Relaxed structures: Cmc21 Cs2Se3(010) on R-3m NaYS2(10-14)

1 cell of Cs2Se3(010) on 2 of NaYS2(10-14), with [100] along [1-210]; the film is strained by −0.5% and −2.2% in the plane and +1.1% along its normal. The learned potential PET-MAD placed the film on the substrate, for up to three pairs of terminations. DFT then relaxed up to 6 Å on each side of the interface, with the rest of the substrate held and the rest of the film rigid, and the same atoms of each slab alone.

The interface (16 Cs, 14 Na, 28 S, 24 Se and 14 Y atoms), relaxed in r2SCAN+rVV10:
96
Lattice="7.9174 0 0 0 7.9919 0 0 0 56" pbc="T T F"
S 1.982 6.346 7.448
S 5.941 6.346 7.448
S 1.98 2.053 7.646
S 5.938 2.053 7.646
Na 0.003 4.247 7.569
Na 3.962 4.247 7.569
Y 0.002 0.126 7.731
Y 3.96 0.126 7.731
S 0 0.292 10.372
S 3.959 0.292 10.372
Y 1.979 2.21 10.377
Y 5.938 2.21 10.377
Na 1.978 6.169 10.365
Na 5.936 6.169 10.365
S 3.958 4.085 10.467
S 7.916 4.085 10.467
S 1.979 2.248 13.138
S 5.938 2.248 13.138
Na 0 0.148 13.208
Na 3.959 0.148 13.208
Y 0 4.144 13.208
Y 3.959 4.144 13.208
S 1.979 6.041 13.279
S 5.938 6.041 13.279
S 0 4.208 15.95
S 3.959 4.208 15.95
Na 1.979 2.109 16.02
Na 5.938 2.109 16.02
Y 1.979 6.105 16.02
Y 5.938 6.105 16.02
S 0 0.01 16.091
S 3.959 0.01 16.091
Y 0 0.074 18.833
Y 3.959 0.074 18.833
Na 0 4.07 18.833
Na 3.959 4.07 18.833
S 1.979 6.169 18.762
S 5.938 6.169 18.762
S 1.979 1.971 18.903
S 5.938 1.971 18.903
S 0.004 0.121 21.542
S 3.957 0.121 21.543
Na 5.939 5.974 21.642
Y 1.98 2.038 21.65
Y 5.939 2.028 21.688
Na 1.98 5.985 21.715
S 0.006 3.903 21.801
S 3.955 3.903 21.801
Na 3.969 7.835 24.227
Na 7.912 7.835 24.225
S 1.981 2.035 24.372
S 5.939 2.002 24.457
S 5.94 5.792 24.469
Y 3.969 3.965 24.576
Y 7.911 3.963 24.577
S 1.98 5.811 24.837
Cs 1.985 0.786 27.403
Cs 5.958 6.95 27.536
Se 4.008 3.834 27.665
Se 7.875 3.825 27.67
Se 5.938 2.585 28.295
Se 1.99 6.299 29.731
Se 0.119 7.638 30.341
Se 3.876 7.62 30.335
Cs 2.018 2.764 30.89
Cs 5.973 4.756 31.113
Cs 5.96 0.823 32.998
Cs 2.001 6.646 33.229
Se 0.125 3.612 34.048
Se 3.877 3.624 34.057
Se 2.003 2.244 34.569
Se 5.962 6.241 35.481
Se 4.084 7.613 35.996
Se 7.834 7.623 35.994
Cs 5.957 2.65 36.822
Cs 2.001 4.821 37.044
Cs 2.002 0.823 38.806
Cs 5.959 6.646 39.038
Se 4.083 3.612 39.856
Se 7.836 3.624 39.865
Se 5.962 2.244 40.378
Se 2.004 6.241 41.29
Se 0.125 7.613 41.804
Se 3.875 7.623 41.802
Cs 1.998 2.65 42.631
Cs 5.96 4.821 42.852
Cs 5.96 0.795 44.623
Cs 2.007 6.658 44.807
Se 0.098 3.626 45.72
Se 3.893 3.627 45.723
Se 1.992 2.247 46.2
Se 5.961 6.263 47.168
Se 4.067 7.638 47.604
Se 7.85 7.649 47.593
Cs 5.956 2.497 48.446
Cs 1.995 4.987 48.524

The strained slab of Cmc21 Cs2Se3(010) alone (16 Cs and 24 Se atoms), relaxed in r2SCAN+rVV10:
40
Lattice="7.9174 0 0 0 7.9919 0 0 0 34.56" pbc="T T F"
Cs 2.012 0.926 6.728
Cs 5.971 6.484 6.805
Se 4.08 3.627 7.588
Se 7.868 3.631 7.592
Se 5.976 2.247 8.036
Se 2.011 6.197 9.03
Se 0.123 7.588 9.513
Se 3.901 7.584 9.512
Cs 2.019 2.635 10.388
Cs 5.975 4.747 10.573
Cs 5.973 0.795 12.349
Cs 2.014 6.618 12.581
Se 0.138 3.585 13.399
Se 3.89 3.596 13.408
Se 2.016 2.216 13.921
Se 5.975 6.214 14.833
Se 4.097 7.585 15.347
Se 7.847 7.595 15.345
Cs 5.97 2.622 16.174
Cs 2.014 4.794 16.395
Cs 2.015 0.795 18.158
Cs 5.972 6.618 18.389
Se 4.096 3.585 19.207
Se 7.849 3.596 19.216
Se 5.975 2.216 19.729
Se 2.017 6.214 20.641
Se 0.138 7.585 21.155
Se 3.888 7.595 21.153
Cs 2.011 2.622 21.982
Cs 5.973 4.794 22.203
Cs 5.973 0.767 23.974
Cs 2.02 6.631 24.159
Se 0.111 3.599 25.072
Se 3.905 3.6 25.074
Se 2.006 2.22 25.552
Se 5.974 6.235 26.519
Se 7.863 7.622 26.944
Se 4.08 7.61 26.955
Cs 5.969 2.47 27.797
Cs 2.008 4.959 27.876
